Relaxed point defects in La7Sr5Cu12O36 (C2)

Each is one defect in a periodic cell, named by the atoms that it adds and removes. Nearby atoms may have rearranged, and its site needn't be the most stable one. Unless it was free, the lattice is the bulk crystal's, which may come from another functional.

One O vacancy (Cu12La7O35Sr5), relaxed in r2SCAN:
59
Lattice="3.1269 0 -8.7865 -9.4126 0 -0.0115 4.7063 8.173 0.0058" pbc="T T T"
Sr 3.131 5.463 -8.774
La -6.236 0.005 -8.719
O -1.503 5.354 -8.685
O 3.135 8.089 -8.657
O 3.234 2.615 -8.639
Cu 1.574 2.707 -7.71
Cu -3.137 5.453 -7.706
Cu 1.562 8.168 -7.679
O -4.777 0.195 -6.688
O -0.036 2.75 -6.66
O 2.136 1.206 -6.631
La -4.693 2.772 -6.572
O -2.5 4.008 -6.593
La -0.002 5.365 -6.574
O 4.67 5.635 -6.634
O -2.229 6.732 -6.583
O 2.136 6.702 -6.576
O -2.279 1.269 -6.536
O 2.419 3.992 -6.542
La 4.641 8.162 -6.528
Cu -1.586 2.717 -5.49
Cu 3.115 5.447 -5.484
Cu -1.568 8.169 -5.494
Sr -3.201 0.017 -4.469
O -5.544 1.451 -4.483
O -0.839 4.163 -4.455
O -3.112 2.692 -4.353
Sr 1.54 2.685 -4.409
O -5.384 4.159 -4.411
Sr -3.144 5.472 -4.418
O -0.65 6.88 -4.414
O 3.785 6.959 -4.375
O -3.031 8.094 -4.358
O 1.601 5.297 -4.343
O -0.772 1.398 -4.238
Cu -4.705 2.717 -3.311
Cu 0.011 5.468 -3.301
Cu 4.681 8.16 -3.271
O -6.339 2.742 -2.267
O -1.619 5.608 -2.254
La -6.247 0.029 -2.221
O -4 1.204 -2.245
La -1.589 2.892 -2.244
O -3.878 4.022 -2.16
O 0.629 4.011 -2.175
La 3.107 5.298 -2.216
O 1.007 6.756 -2.181
O 0.695 1.2 -2.061
O -4.287 6.776 -2.124
Cu 1.553 2.714 -1.086
Cu -3.156 5.463 -1.101
Cu 1.581 8.165 -1.114
O -2.212 1.396 -0.312
O 2.328 4.156 -0.052
O -2.439 6.922 -0.082
O 2.589 6.959 -0.103
O -6.935 1.397 -0.043
Sr -4.691 2.7 -0.008
O -2.215 4.151 -0.014
